Relaxed structures from a DFT study of Si at the Σ3 (111)[1-10] symmetric tilt grain boundary in fcc Al

They can include metastable forms and reference structures, such as a clean host or a free molecule. Learned potentials proposed many of the starting structures, and made any amorphous part.

A slab (Al143Si), relaxed in r2SCAN with the first 12 atoms held:
144
Lattice="8.4739 4.8924 0 -8.4739 4.8924 0 0 0 38.86" pbc="T T F"
Al -2.118 1.223 20.611
Al 0.707 1.223 20.611
Al -6.355 3.669 20.611
Al -3.53 3.669 20.611
Al -0.706 3.669 20.611
Al 2.119 3.669 20.611
Al 4.944 3.669 20.611
Al -4.943 6.115 20.611
Al -2.118 6.115 20.611
Al 0.707 6.115 20.611
Al 3.531 6.115 20.611
Al -0.706 8.561 20.611
Al -2.112 1.226 6.693
Al 0.712 1.226 6.692
Al -6.349 3.672 6.692
Al -3.525 3.672 6.691
Al -0.7 3.673 6.691
Al 2.124 3.672 6.693
Al 4.949 3.672 6.691
Al -4.937 6.118 6.691
Al -2.113 6.118 6.69
Al 0.712 6.118 6.692
Al 3.537 6.118 6.693
Al -0.7 8.565 6.692
Al -3.525 2.042 9.028
Al -0.7 2.042 9.028
Al 2.125 2.041 9.028
Al -7.762 4.488 9.028
Al -4.937 4.488 9.028
Al -2.113 4.488 9.027
Al 0.712 4.487 9.028
Al 3.537 4.487 9.028
Al 6.361 4.487 9.028
Al -3.525 6.934 9.027
Al -0.701 6.934 9.028
Al 2.125 6.934 9.028
Al -0.704 0.408 11.339
Al -4.941 2.855 11.34
Al -2.117 2.855 11.34
Al 0.708 2.854 11.34
Al 3.533 2.854 11.34
Al -6.353 5.301 11.34
Al -3.529 5.3 11.339
Al -0.705 5.301 11.34
Al 2.12 5.301 11.34
Al 4.945 5.301 11.34
Al -2.117 7.746 11.34
Al 0.708 7.747 11.339
Al -2.115 1.225 13.664
Al 0.71 1.225 13.664
Al -6.352 3.671 13.664
Al -3.527 3.671 13.664
Al -0.703 3.671 13.664
Al 2.122 3.671 13.664
Al 4.947 3.671 13.665
Al -4.94 6.117 13.664
Al -2.115 6.117 13.665
Al 0.71 6.117 13.664
Al 3.535 6.117 13.664
Al -0.702 8.563 13.664
Al -3.524 2.041 15.982
Al -0.699 2.042 15.982
Al 2.125 2.042 15.982
Al -7.761 4.488 15.982
Al -4.936 4.488 15.982
Al -2.111 4.487 15.982
Al 0.713 4.487 15.982
Al 3.538 4.488 15.982
Al 6.362 4.488 15.982
Al -3.524 6.934 15.982
Al -0.699 6.934 15.982
Al 2.126 6.934 15.982
Al -2.12 2.852 18.287
Al 0.705 2.853 18.287
Al 3.529 2.852 18.287
Al -6.356 5.299 18.287
Al -3.532 5.298 18.288
Al -0.708 5.298 18.287
Al 2.118 5.298 18.287
Al 4.942 5.298 18.287
Al 7.767 5.299 18.288
Al -2.12 7.744 18.287
Al 0.705 7.745 18.287
Al 3.53 7.745 18.287
Al -0.703 0.41 22.938
Al -4.939 2.855 22.94
Al -2.114 2.855 22.94
Al 0.711 2.854 22.939
Al 3.535 2.856 22.94
Al -6.352 5.301 22.94
Al -3.527 5.301 22.936
Al -0.702 5.3 22.939
Al 2.123 5.301 22.939
Al 4.946 5.303 22.939
Al -2.116 7.748 22.939
Al 0.71 7.748 22.939
Al -3.528 2.04 25.25
Al -0.703 2.038 25.246
Al 2.123 2.038 25.25
Al -7.765 4.485 25.247
Al -4.938 4.486 25.239
Al -2.117 4.486 25.241
Al 0.709 4.485 25.247
Al 3.533 4.485 25.246
Al 6.358 4.485 25.247
Al -3.528 6.929 25.241
Al -0.706 6.93 25.249
Al 2.122 6.931 25.247
Al -2.115 1.226 27.569
Al 0.71 1.224 27.567
Al -6.348 3.672 27.564
Al -3.527 3.677 27.568
Al -0.706 3.673 27.562
Al 2.125 3.669 27.569
Al 4.948 3.665 27.562
Al -4.933 6.112 27.568
Al -2.121 6.112 27.569
Al 0.709 6.119 27.569
Al 3.535 6.116 27.567
Al -0.701 8.56 27.569
Al -0.697 0.411 29.873
Al 3.548 2.846 29.864
Al -4.929 2.868 29.865
Al -2.115 2.87 29.864
Al 0.713 2.859 29.874
Al -6.334 5.303 29.865
Si -3.521 5.304 29.854
Al -0.709 5.304 29.866
Al 2.127 5.304 29.873
Al 4.952 5.301 29.874
Al -2.115 7.739 29.866
Al 0.718 7.751 29.871
Al -0.697 2.048 32.204
Al 2.139 2.04 32.196
Al -3.518 2.053 32.196
Al -7.75 4.493 32.205
Al -4.917 4.498 32.171
Al -2.117 4.498 32.174
Al 0.715 4.493 32.204
Al 3.545 4.486 32.203
Al 6.369 4.485 32.204
Al -3.517 6.923 32.174
Al -0.7 6.932 32.198
Al 2.137 6.939 32.206
